Relaxed point defects in Te4GaMg2Na (I-42m)

Each is one defect in a periodic cell, named by the atoms that it adds and removes. Nearby atoms may have rearranged, and its site needn't be the most stable one. Unless it was free, the lattice is the bulk crystal's, which may come from another functional.

Te in place of one Mg atom (Ga6Mg11Na6Te25, charge +1, atomic moments summing to 0.6 μB), relaxed in r2SCAN+rVV10:
48
Lattice="-10.1405 3.3802 -5.8544 -3.3802 10.1405 5.8544 3.3802 10.1405 -5.8544" pbc="T T T"
Te -7.183 16.581 -9.152
Mg -6.773 10.12 -8.735
Mg -3.218 13.388 -8.646
Te -8.603 8.588 -7.271
Te -4.861 11.591 -7.333
Te -8.749 15.238 -7.15
Ga -10.076 10.236 -5.889
Na -6.752 20.24 -5.879
Ga -3.332 10.108 -5.83
Na -6.601 13.482 -5.846
Na -6.723 6.82 -5.708
Te -8.432 4.692 -4.372
Te 1.894 8.601 -4.363
Te -8.579 11.73 -4.378
Te -1.843 11.714 -4.397
Te -4.904 15.434 -4.361
Te -4.839 8.646 -4.292
Te -8.607 18.446 -4.335
Mg -0.039 10.109 -3.048
Mg -3.401 13.542 -2.96
Mg -3.362 6.731 -2.909
Mg -6.738 10.175 -2.948
Mg -10.106 13.574 -2.927
Mg -6.767 16.899 -2.88
Mg -0.143 17.066 -2.885
Mg -3.36 20.302 -2.887
Te -8.292 8.273 -1.57
Te -5.222 5.249 -1.457
Te -1.494 8.296 -1.541
Te -11.937 11.984 -1.524
Te -5.253 12.05 -1.516
Te -1.524 15.059 -1.528
Te -5.2 18.742 -1.467
Te -1.458 1.507 -1.434
Te -8.31 15.084 -1.419
Na -3.373 10.165 -0.118
Na -3.344 3.382 -0.035
Ga -6.781 6.788 -0.032
Ga -13.463 13.443 -0.022
Ga -6.762 13.532 0.011
Na -3.381 16.871 0.036
Ga -0.078 13.638 0.086
Te -1.732 5.522 1.363
Te -5.277 8.385 1.403
Te -8.254 11.944 1.456
Te -1.548 11.995 1.472
Te -5.234 15.019 1.522
Mg -3.375 13.523 2.957

Te in place of one Ga atom (Ga5Mg12Na6Te25, charge +2, atomic moments summing to 0.6 μB), relaxed in r2SCAN+rVV10:
48
Lattice="-10.1405 3.3802 -5.8544 -3.3802 10.1405 5.8544 3.3802 10.1405 -5.8544" pbc="T T T"
Mg -6.638 10.078 -8.682
Mg -3.3 13.405 -8.696
Mg -6.882 16.99 -8.703
Te -8.596 8.652 -7.311
Te -4.912 11.693 -7.253
Te -8.571 15.365 -7.252
Na -6.717 6.816 -5.884
Ga -10.115 16.94 -5.856
Ga -3.407 16.867 -5.872
Ga -3.35 10.15 -5.831
Na -6.781 13.48 -5.68
Te -4.885 8.642 -4.372
Te -1.847 11.721 -4.382
Te -8.578 18.436 -4.368
Te -8.696 11.623 -4.26
Te -4.894 15.398 -4.339
Te -8.503 5.028 -4.168
Te 1.714 8.497 -4.15
Mg -3.413 6.771 -2.956
Mg -10.04 13.694 -2.996
Mg -0.124 16.835 -3.04
Mg -3.457 20.152 -3.035
Mg -6.728 10.139 -2.928
Mg -3.378 13.543 -2.923
Mg -6.734 16.919 -2.907
Mg -0.074 10.295 -2.837
Te -11.88 11.917 -1.721
Te -8.246 8.237 -1.562
Te -1.475 8.249 -1.577
Te -5.265 5.253 -1.535
Te -5.232 12.005 -1.511
Te -1.529 15.059 -1.463
Te -8.246 15.078 -1.434
Te -5.215 18.747 -1.436
Na -10.091 10.073 -0.06
Na -3.344 10.123 -0.137
Na -3.425 3.431 -0.039
Ga -0.014 6.786 0.002
Ga -6.755 13.471 -0.01
Na -3.476 16.791 0.034
Te -0.012 20.266 -0.001
Te -1.561 5.247 1.44
Te -5.22 8.302 1.368
Te -1.528 11.997 1.401
Te -8.298 11.945 1.451
Te -5.304 14.953 1.578
Mg -3.233 13.617 2.829
Te -4.988 11.78 4.132

Na in place of one Te atom (Ga6Mg12Na7Te23, charge +1), relaxed in r2SCAN+rVV10:
48
Lattice="-10.1405 3.3802 -5.8544 -3.3802 10.1405 5.8544 3.3802 10.1405 -5.8544" pbc="T T T"
Mg -7.067 10.132 -9.033
Mg -7.101 17.149 -8.71
Mg -2.615 12.618 -7.619
Te -8.776 15.366 -7.486
Te -5.061 11.363 -7.418
Te -8.75 8.626 -7.32
Na -5.911 7.77 -7.045
Na -6.868 13.428 -6.226
Ga -3.574 9.873 -5.842
Ga -3.483 16.791 -5.828
Na -6.836 20.26 -5.846
Ga -9.766 3.973 -5.443
Te -2.023 11.675 -4.684
Te 1.898 8.809 -4.484
Te -5.05 15.17 -4.511
Na -6.932 5.422 -4.447
Te -8.591 11.773 -4.389
Te -8.703 18.322 -4.359
Te -5.036 8.449 -4.216
Mg -0.092 10.123 -3.165
Mg -3.482 13.453 -2.95
Mg -6.815 16.665 -2.992
Mg -6.867 10.164 -2.914
Mg -10.235 13.451 -2.853
Mg -3.312 6.692 -2.836
Mg -3.374 20.208 -2.833
Mg -0.046 17.051 -2.726
Te -5.37 5.18 -1.594
Te -8.345 8.169 -1.56
Te -1.592 8.421 -1.507
Te -1.59 14.987 -1.547
Te -5.368 18.596 -1.517
Te -1.563 1.501 -1.434
Te -5.308 11.955 -1.425
Te -12.051 12.121 -1.303
Te -8.417 14.99 -1.308
Na -3.229 3.495 0.038
Ga -0.005 6.934 -0.031
Ga -0.122 13.455 -0.014
Na -3.312 16.962 0.002
Ga -6.78 13.489 0.131
Na -3.49 10.116 0.18
Te -1.615 5.502 1.482
Te -5.369 8.168 1.528
Te -5.218 15.076 1.468
Te -8.328 11.918 1.596
Te -1.572 11.977 1.556
Mg -3.504 13.467 2.973

Na in place of one Te atom (Ga6Mg12Na7Te23, charge +3), relaxed in r2SCAN+rVV10:
48
Lattice="-10.1405 3.3802 -5.8544 -3.3802 10.1405 5.8544 3.3802 10.1405 -5.8544" pbc="T T T"
Mg -6.686 9.91 -8.965
Na -6.022 14.168 -8.842
Mg -7.609 17.728 -7.792
Mg -2.59 12.667 -7.641
Te -8.636 15.186 -7.393
Te -5.11 11.56 -7.31
Te -8.41 8.524 -7.215
Ga -9.975 10.176 -5.865
Ga -3.469 16.846 -5.928
Ga -3.469 10.051 -5.841
Na -6.832 13.417 -5.515
Na -6.819 6.763 -5.154
Te -8.469 18.372 -4.755
Te -1.88 11.844 -4.712
Te 1.969 8.653 -4.392
Te -4.954 15.406 -4.363
Te -4.793 8.711 -4.111
Te -8.686 11.64 -4.141
Mg -0.109 10.197 -3.191
Mg -3.415 13.548 -2.986
Mg -10.094 13.709 -2.916
Mg -6.847 16.895 -2.927
Mg -3.279 6.75 -2.819
Mg -6.738 10.228 -2.802
Te -5.463 5.245 -1.775
Te -8.277 8.068 -1.813
Te -11.923 11.925 -1.661
Te -1.432 15.007 -1.652
Te -5.308 18.812 -1.57
Te -1.355 8.299 -1.531
Te -5.279 12.144 -1.432
Te -8.416 15.233 -1.276
Ga -0.376 19.832 -0.619
Na -3.267 3.658 -0.215
Na -3.385 10.12 -0.201
Na -9.794 10.25 -0.157
Na -3.375 16.89 -0.198
Ga -0.077 13.408 -0.094
Ga -6.751 13.692 0.086
Te -5.286 8.284 1.31
Te -1.465 5.252 1.406
Te -1.58 11.977 1.414
Te -5.145 15.136 1.543
Te -8.292 12.105 1.552
Mg -3.403 6.768 2.652
Mg -6.793 10.115 2.743
Mg -3.254 13.613 2.906
Te -4.924 11.687 4.225

Na in place of one Te atom (Ga6Mg12Na7Te23, charge -1), relaxed in r2SCAN+rVV10:
48
Lattice="-10.1405 3.3802 -5.8544 -3.3802 10.1405 5.8544 3.3802 10.1405 -5.8544" pbc="T T T"
Mg -6.996 10.215 -8.942
Mg -6.192 16.223 -8.609
Mg -3.912 14.004 -8.483
Te -4.985 11.494 -7.366
Te -8.684 15.323 -7.407
Te -8.593 8.448 -7.323
Na -5.514 8.042 -7.13
Na -6.874 13.391 -6.021
Ga -9.921 3.899 -5.748
Ga -10.08 9.92 -5.691
Ga -3.51 10.028 -5.723
Ga -3.295 16.88 -5.692
Na -7.476 5.795 -5.494
Na 0.072 13.356 -5.482
Te -4.944 15.17 -4.464
Te 1.845 8.796 -4.444
Te -8.693 18.423 -4.438
Te -8.544 11.565 -4.321
Te -5.029 8.432 -4.194
Te -1.998 11.479 -4.189
Mg -6.745 16.776 -3.164
Mg -10.205 13.403 -2.991
Mg -3.695 20.48 -2.987
Mg -3.373 6.63 -2.763
Mg -0.063 9.931 -2.797
Mg -3.529 13.399 -2.809
Mg -6.822 10.049 -2.737
Te -1.754 1.585 -1.626
Te -12.107 12.041 -1.574
Te -1.533 14.963 -1.594
Te -8.406 15.094 -1.542
Te -5.421 18.712 -1.544
Te -8.303 8.205 -1.263
Te -5.38 11.955 -1.256
Te -5.129 5.131 -1.2
Te -1.546 8.114 -1.232
Na -3.251 17.058 -0.237
Na -10.217 10.27 -0.075
Ga -0.07 13.446 -0.049
Ga -6.933 13.609 0.108
Na -3.513 9.994 0.253
Te -5.237 15.198 1.351
Te -1.583 11.98 1.497
Te -8.666 12.333 1.591
Te -1.194 4.913 1.75
Te -5.38 8.213 1.846
Mg -3.196 6.62 2.885
Mg -3.566 13.509 2.857

Na in place of one Te atom (Ga6Mg12Na7Te23, charge +2, atomic moments summing to 0.5 μB), relaxed in r2SCAN+rVV10:
48
Lattice="-10.1405 3.3802 -5.8544 -3.3802 10.1405 5.8544 3.3802 10.1405 -5.8544" pbc="T T T"
Mg -7.026 10.092 -9.023
Mg -7.245 17.46 -8.427
Mg -2.616 12.68 -7.484
Te -8.752 15.389 -7.484
Te -5.049 11.376 -7.439
Te -8.712 8.62 -7.316
Na -5.875 7.748 -6.99
Na -6.832 13.457 -6.242
Ga -10.062 3.53 -5.898
Ga -10.084 10.342 -5.91
Ga -3.608 9.893 -5.81
Ga -3.528 16.822 -5.801
Na -6.827 20.307 -5.621
Te -2.045 11.709 -4.677
Na -6.507 5.07 -4.47
Te 1.829 8.738 -4.479
Te -5.051 15.169 -4.495
Te -8.528 11.779 -4.41
Te -8.716 18.29 -4.357
Te -5.036 8.461 -4.176
Mg -0.106 10.209 -3.175
Mg -6.787 16.695 -3.007
Mg -6.852 10.183 -2.873
Mg -10.177 13.463 -2.928
Mg -3.499 13.465 -2.913
Mg -0.128 16.977 -2.857
Mg -3.532 20.217 -2.909
Mg -3.293 6.743 -2.781
Te -1.63 1.505 -1.564
Te -5.36 5.243 -1.525
Te -1.526 8.459 -1.518
Te -11.985 11.96 -1.454
Te -1.588 14.973 -1.535
Te -5.394 18.617 -1.487
Te -8.363 8.303 -1.427
Te -5.275 11.939 -1.368
Te -8.365 14.973 -1.369
Na -3.363 16.91 -0.055
Ga -0.133 13.424 -0.008
Na -3.208 3.487 0.051
Ga -6.735 13.514 0.123
Na -3.478 10.049 0.179
Te -1.616 5.533 1.404
Te -5.432 8.213 1.546
Te -1.589 11.949 1.547
Te -5.228 15.106 1.509
Te -8.392 12.091 1.648
Mg -3.455 13.506 2.937

Na in place of one Ga atom (Ga5Mg12Na7Te24, charge -2), relaxed in r2SCAN+rVV10:
48
Lattice="-10.1405 3.3802 -5.8544 -3.3802 10.1405 5.8544 3.3802 10.1405 -5.8544" pbc="T T T"
Mg -6.807 10.032 -8.7
Mg -3.185 13.547 -8.567
Te -8.813 15.556 -7.51
Te -4.715 11.445 -7.42
Te -8.635 8.47 -7.275
Na -6.76 13.509 -6.847
Ga -3.379 9.926 -5.82
Ga -10.034 10.136 -5.815
Ga -3.405 16.821 -5.824
Na -6.88 6.489 -5.743
Na 0.187 13.241 -5.521
Te -8.295 11.735 -4.628
Te -5.095 15.194 -4.624
Te -8.58 18.561 -4.51
Te -4.958 8.454 -4.326
Te -1.952 11.5 -4.282
Te -8.517 4.859 -3.874
Te 1.78 8.603 -3.92
Mg -9.956 13.488 -3.205
Mg -6.754 16.91 -3.109
Mg -3.475 13.511 -3.001
Mg -6.647 10.196 -2.914
Mg -3.359 6.736 -2.772
Mg -9.971 6.818 -2.745
Mg -0.184 10.01 -2.698
Te -11.989 12.142 -2.033
Te -8.258 15.077 -1.62
Te -1.595 15.133 -1.63
Te -5.201 18.664 -1.538
Te -8.192 8.427 -1.348
Te -5.109 11.959 -1.323
Te -5.019 5.144 -1.168
Te -1.703 8.302 -1.111
Na -10.343 10.37 -0.341
Ga -6.741 13.602 -0.06
Ga -0.062 13.681 -0.079
Na -0.038 0.067 0.001
Na -3.154 17.105 0.028
Na -3.43 10.159 0.822
Te -8.438 12.111 1.277
Te -5.238 15.26 1.341
Te -1.331 5.158 1.528
Te -1.409 12.212 1.56
Te -5.461 8.156 1.684
Mg -3.282 6.72 2.758
Mg -6.972 10.279 2.795
Mg -3.535 13.62 2.835
Te -5.118 11.797 4.049

Na in place of one Ga atom (Ga5Mg12Na7Te24, charge -1, atomic moments summing to 0.6 μB), relaxed in r2SCAN+rVV10:
48
Lattice="-10.1405 3.3802 -5.8544 -3.3802 10.1405 5.8544 3.3802 10.1405 -5.8544" pbc="T T T"
Na -6.761 13.276 -11.477
Mg -6.794 9.988 -8.575
Mg -3.233 13.504 -8.6
Te -8.778 15.597 -7.473
Te -4.714 11.448 -7.35
Te -8.633 8.435 -7.15
Na -6.81 13.47 -6.768
Ga -3.491 16.768 -5.916
Ga -3.29 9.987 -5.774
Ga -10.086 10.147 -5.785
Na 0.39 13.128 -5.793
Na -6.786 6.556 -5.602
Te -5.136 15.209 -4.605
Te -8.395 11.734 -4.528
Te -8.549 18.666 -4.497
Te -4.881 8.534 -4.276
Te -1.832 11.606 -4.317
Te -8.522 4.843 -3.945
Te 1.72 8.542 -3.703
Mg -9.954 13.668 -3.235
Mg -6.749 16.964 -3.087
Mg -3.427 13.579 -3.03
Mg -6.648 10.212 -2.901
Mg -10.001 6.792 -2.826
Mg -3.411 6.741 -2.711
Mg -0.214 10.09 -2.613
Te -12.175 12.293 -2.236
Te -8.26 15.136 -1.557
Te -1.643 15.244 -1.567
Te -5.147 18.637 -1.461
Te -8.238 8.402 -1.442
Te -5.115 12.026 -1.384
Te -5.065 5.082 -1.194
Te -1.724 8.303 -1.107
Na -10.378 10.434 -0.488
Ga 0.007 13.813 -0.118
Ga -6.753 13.585 -0.05
Na -3.256 17.032 0.284
Na -3.464 10.254 0.628
Te -8.418 12.046 1.294
Te -5.477 8.184 1.44
Te -1.383 12.275 1.421
Te -1.423 5.187 1.544
Te -5.302 15.131 1.526
Mg -3.462 6.725 2.643
Mg -6.972 10.134 2.736
Mg -3.385 13.6 2.845
Te -4.747 11.406 3.848

Mg in place of one Te atom (Ga6Mg13Na6Te23, charge +2), relaxed in r2SCAN+rVV10:
48
Lattice="-10.1405 3.3802 -5.8544 -3.3802 10.1405 5.8544 3.3802 10.1405 -5.8544" pbc="T T T"
Mg -6.876 9.973 -8.907
Mg -6.64 13.622 -8.95
Mg -7.275 17.416 -8.493
Mg -2.913 13.054 -8.436
Te -8.504 15.188 -7.454
Te -5.102 11.74 -7.423
Te -8.459 8.478 -7.15
Ga -10.059 10.17 -5.944
Ga -3.434 16.901 -5.894
Ga -3.344 10.155 -5.837
Ga -10.136 16.927 -5.827
Ga -9.771 3.672 -5.712
Na -6.721 13.544 -5.44
Na -7.059 6.467 -5.005
Te 1.822 8.502 -4.565
Te -1.8 11.817 -4.586
Te -8.498 18.45 -4.527
Te -4.91 8.683 -4.424
Te -8.668 11.663 -4.312
Te -4.865 15.498 -4.236
Mg -0.061 10.066 -3.189
Mg -3.29 6.85 -3.02
Mg -6.72 10.237 -2.965
Mg -3.311 13.539 -2.976
Mg -10.094 13.586 -2.865
Mg -6.882 16.923 -2.835
Te -5.364 5.336 -1.749
Te -8.245 8.19 -1.736
Te -1.322 14.986 -1.661
Te -5.318 18.928 -1.654
Te -5.237 12.129 -1.557
Te -1.327 1.536 -1.507
Te -1.464 8.336 -1.54
Te -11.916 12.074 -1.438
Te -8.427 15.195 -1.261
Na -3.29 3.501 -0.378
Na -3.429 16.847 -0.436
Na -9.951 10.194 -0.144
Na -3.381 10.204 -0.101
Ga -6.694 13.673 -0.009
Te -1.671 5.389 1.288
Te -5.23 8.304 1.357
Te -8.076 11.936 1.409
Te -1.473 11.99 1.431
Te -5.109 15.15 1.449
Mg -3.33 6.964 2.89
Mg -6.557 10.162 2.937
Mg -3.277 13.592 2.916

Mg in place of one Te atom (Ga6Mg13Na6Te23, charge +3, atomic moments summing to 0.4 μB), relaxed in r2SCAN+rVV10:
48
Lattice="-10.1405 3.3802 -5.8544 -3.3802 10.1405 5.8544 3.3802 10.1405 -5.8544" pbc="T T T"
Mg -6.787 9.898 -8.891
Mg -6.754 13.5 -8.901
Mg -7.298 17.479 -8.391
Mg -2.85 13.044 -8.337
Te -5.107 11.749 -7.442
Te -8.484 15.175 -7.45
Te -8.431 8.492 -7.138
Ga -10.022 10.202 -5.93
Ga -3.325 10.156 -5.827
Na -6.672 13.54 -5.394
Na -6.941 6.604 -5.019
Te -1.801 11.875 -4.639
Te -8.47 18.414 -4.577
Te 1.709 8.404 -4.527
Te -4.859 8.749 -4.347
Te -8.672 11.699 -4.279
Te -4.833 15.534 -4.227
Mg -0.126 10.163 -3.167
Mg -3.26 6.853 -3.006
Mg -3.313 13.554 -2.986
Mg -6.726 10.282 -2.935
Mg -10.077 13.646 -2.848
Mg -6.876 16.915 -2.843
Te -5.363 5.375 -1.767
Te -8.215 8.198 -1.753
Te -1.305 14.977 -1.673
Te -5.334 18.945 -1.672
Te -5.24 12.173 -1.554
Te -1.384 1.564 -1.491
Te -1.428 8.342 -1.547
Te -11.875 12.006 -1.447
Te -8.414 15.23 -1.233
Na -3.537 16.748 -0.569
Na -3.306 3.594 -0.355
Na -3.395 10.202 -0.185
Na -9.875 10.165 -0.096
Ga -0.015 20.171 -0.08
Ga -6.791 6.791 -0.041
Ga -0.022 13.534 0.032
Ga -6.678 13.702 0.012
Te -1.611 5.386 1.287
Te -5.2 8.333 1.354
Te -8.079 11.981 1.422
Te -1.495 11.958 1.413
Te -5.083 15.139 1.494
Mg -3.326 6.922 2.831
Mg -6.592 10.161 2.893
Mg -3.22 13.592 2.921

Ga in place of one Te atom (Ga7Mg12Na6Te23, charge +1), loosely relaxed in r2SCAN+rVV10:
48
Lattice="-10.1405 3.3802 -5.8544 -3.3802 10.1405 5.8544 3.3802 10.1405 -5.8544" pbc="T T T"
Ga -6.067 14.051 -9.232
Mg -6.738 10.017 -8.773
Mg -3.177 13.255 -8.461
Mg -7.133 17.353 -8.517
Te -8.559 15.339 -7.372
Te -8.566 8.481 -7.289
Te -4.887 11.5 -7.255
Ga -9.821 3.894 -5.983
Ga -10.068 10.14 -5.924
Na -0.012 13.448 -5.866
Ga -3.43 16.863 -5.865
Ga -10.106 16.975 -5.887
Ga -3.316 9.984 -5.796
Na -6.698 13.471 -5.844
Na -7.061 6.479 -5.429
Te -8.496 18.498 -4.497
Te -4.932 8.506 -4.384
Te -8.584 11.648 -4.391
Te -4.943 15.386 -4.358
Te 2.151 8.81 -4.273
Te -1.886 11.629 -4.338
Mg 0.022 10.118 -2.99
Mg -6.667 10.186 -2.995
Mg -10.102 13.548 -3.005
Mg -3.34 6.746 -2.935
Mg -3.374 13.558 -2.92
Mg -6.796 16.93 -2.889
Te -8.205 8.215 -1.677
Te -12.006 12.126 -1.601
Te -1.452 15.099 -1.568
Te -5.248 5.232 -1.506
Te -1.46 8.279 -1.538
Te -5.254 12.062 -1.492
Te -5.144 18.711 -1.478
Te -8.405 15.141 -1.429
Na -10.077 10.237 -0.277
Na -3.329 10.178 -0.05
Ga -6.788 13.616 -0.043
Na -3.166 17.013 0.067
Te -1.638 5.349 1.349
Te -5.293 8.338 1.355
Te -8.328 12.026 1.393
Te -1.471 12.061 1.423
Te -5.208 15.143 1.375
Mg -6.8 10.159 2.834
Mg -3.421 13.565 2.816
Mg -3.418 6.925 2.853
Te -4.963 11.726 4.196

Ga in place of one Te atom (Ga7Mg12Na6Te23, charge +3), relaxed in r2SCAN+rVV10:
48
Lattice="-10.1405 3.3802 -5.8544 -3.3802 10.1405 5.8544 3.3802 10.1405 -5.8544" pbc="T T T"
Ga -6.273 13.958 -9.029
Mg -6.707 9.874 -8.924
Mg -7.294 17.52 -8.291
Mg -2.829 13.028 -8.112
Te -8.559 15.223 -7.479
Te -5.098 11.657 -7.411
Te -8.398 8.504 -7.18
Ga -3.428 10.133 -5.856
Ga -9.963 10.22 -5.939
Ga -3.429 16.932 -5.852
Na -6.741 13.528 -5.576
Na -6.913 6.639 -5.049
Te -1.889 11.872 -4.66
Te -8.486 18.354 -4.627
Te 1.899 8.579 -4.406
Te -8.641 11.705 -4.261
Te -4.907 15.472 -4.305
Te -4.845 8.728 -4.249
Mg -0.129 10.245 -3.217
Mg -3.373 13.573 -2.97
Mg -3.25 6.84 -2.929
Mg -6.71 10.294 -2.888
Mg -10.061 13.698 -2.916
Mg -6.849 16.908 -2.864
Te -5.336 5.385 -1.671
Te -8.205 8.226 -1.702
Te -1.342 8.349 -1.589
Te -11.846 11.925 -1.585
Te -1.377 15.008 -1.638
Te -5.304 18.868 -1.577
Te -1.438 1.576 -1.523
Te -5.246 12.164 -1.468
Te -8.42 15.24 -1.246
Ga -0.301 19.83 -0.556
Na -3.429 16.833 -0.278
Na -3.328 3.582 -0.23
Na -3.391 10.12 -0.218
Ga -0.019 13.448 -0.064
Na -9.891 10.151 -0.022
Ga -6.722 13.7 0.044
Te -1.52 5.34 1.268
Te -5.239 8.342 1.409
Te -1.539 11.948 1.376
Te -8.202 12.052 1.476
Te -5.127 15.114 1.548
Mg -3.355 6.797 2.728
Mg -6.728 10.177 2.862
Mg -3.2 13.597 2.893

Ga in place of one Te atom (Ga7Mg12Na6Te23, charge -1), relaxed in r2SCAN+rVV10:
48
Lattice="-10.1405 3.3802 -5.8544 -3.3802 10.1405 5.8544 3.3802 10.1405 -5.8544" pbc="T T T"
Te -7.764 12.457 -9.844
Ga -5.68 14.581 -9.656
Mg -6.907 16.823 -8.955
Mg -3.459 13.366 -8.89
Mg -6.693 10.155 -8.57
Te -8.604 8.5 -7.276
Te -4.707 11.508 -7.194
Te -8.737 15.606 -7.22
Na -6.729 13.549 -6.298
Ga -3.504 16.835 -5.976
Ga -10.122 10.121 -5.875
Na -0.034 13.37 -5.903
Ga -3.283 9.974 -5.701
Na -7.13 6.432 -5.379
Te -8.509 11.7 -4.516
Te -5.036 15.344 -4.434
Te -4.947 8.485 -4.32
Te -8.619 18.503 -4.278
Te -1.863 11.624 -4.209
Mg -6.749 10.149 -2.954
Mg -10.088 13.496 -3.042
Mg -0.125 16.881 -3.04
Mg -3.44 20.165 -2.988
Mg -3.411 13.617 -2.911
Mg -3.428 6.673 -2.846
Mg 0.113 10.252 -2.81
Mg -6.801 16.882 -2.831
Te -12.027 11.974 -1.771
Te -8.349 8.236 -1.667
Te -1.44 8.249 -1.592
Te -5.313 5.11 -1.511
Te -5.246 12.032 -1.503
Te -8.427 15.066 -1.377
Te -1.67 15.231 -1.357
Te -5.102 18.595 -1.329
Na -10.24 10.135 -0.187
Ga -13.024 13.936 -0.235
Na -3.335 10.122 -0.047
Ga -6.807 13.508 -0.002
Ga -0.125 13.676 0.118
Na -3.095 17.215 0.56
Te -5.327 8.238 1.312
Te -1.625 5.252 1.375
Te -8.306 11.883 1.405
Te -5.265 15.087 1.44
Te -1.582 12.046 1.542
Mg -3.524 13.512 2.94
Te -4.977 11.559 4.25

Ga in place of one Te atom (Ga7Mg12Na6Te23, charge +2, atomic moments summing to 0.6 μB), relaxed in r2SCAN+rVV10:
48
Lattice="-10.1405 3.3802 -5.8544 -3.3802 10.1405 5.8544 3.3802 10.1405 -5.8544" pbc="T T T"
Ga -6.366 13.854 -9.23
Mg -6.795 9.909 -8.893
Mg -7.285 17.494 -8.343
Mg -2.853 13.019 -8.209
Te -8.591 15.257 -7.48
Te -5.062 11.627 -7.422
Te -8.436 8.476 -7.136
Ga -3.406 10.116 -5.896
Ga -9.985 10.21 -5.909
Ga -3.447 16.915 -5.876
Na -6.724 13.558 -5.752
Na -6.942 6.577 -5.004
Te -1.858 11.809 -4.632
Te -8.529 18.394 -4.591
Te 1.848 8.511 -4.453
Te -4.852 8.7 -4.295
Te -8.585 11.736 -4.323
Te -4.929 15.453 -4.331
Mg -0.083 10.16 -3.195
Mg -3.356 13.559 -3.011
Mg -3.264 6.845 -2.928
Mg -6.691 10.29 -2.923
Mg -10.067 13.639 -2.902
Mg -6.876 16.906 -2.885
Te -5.349 5.357 -1.691
Te -8.219 8.241 -1.71
Te -1.415 15.026 -1.647
Te -5.286 18.824 -1.602
Te -1.442 1.548 -1.515
Te -1.384 8.343 -1.543
Te -11.878 11.983 -1.547
Te -5.229 12.162 -1.49
Te -8.424 15.216 -1.248
Na -3.433 16.826 -0.28
Na -3.305 3.547 -0.235
Na -3.356 10.181 -0.16
Na -9.948 10.184 -0.051
Ga -0.025 13.476 -0.078
Ga -6.716 13.687 0.036
Te -1.582 5.396 1.317
Te -5.234 8.332 1.344
Te -1.51 11.988 1.428
Te -8.145 11.992 1.465
Te -5.136 15.12 1.543
Mg -3.387 6.886 2.822
Mg -6.658 10.126 2.899
Mg -3.26 13.572 2.944
Ga -3.305 10.092 5.72
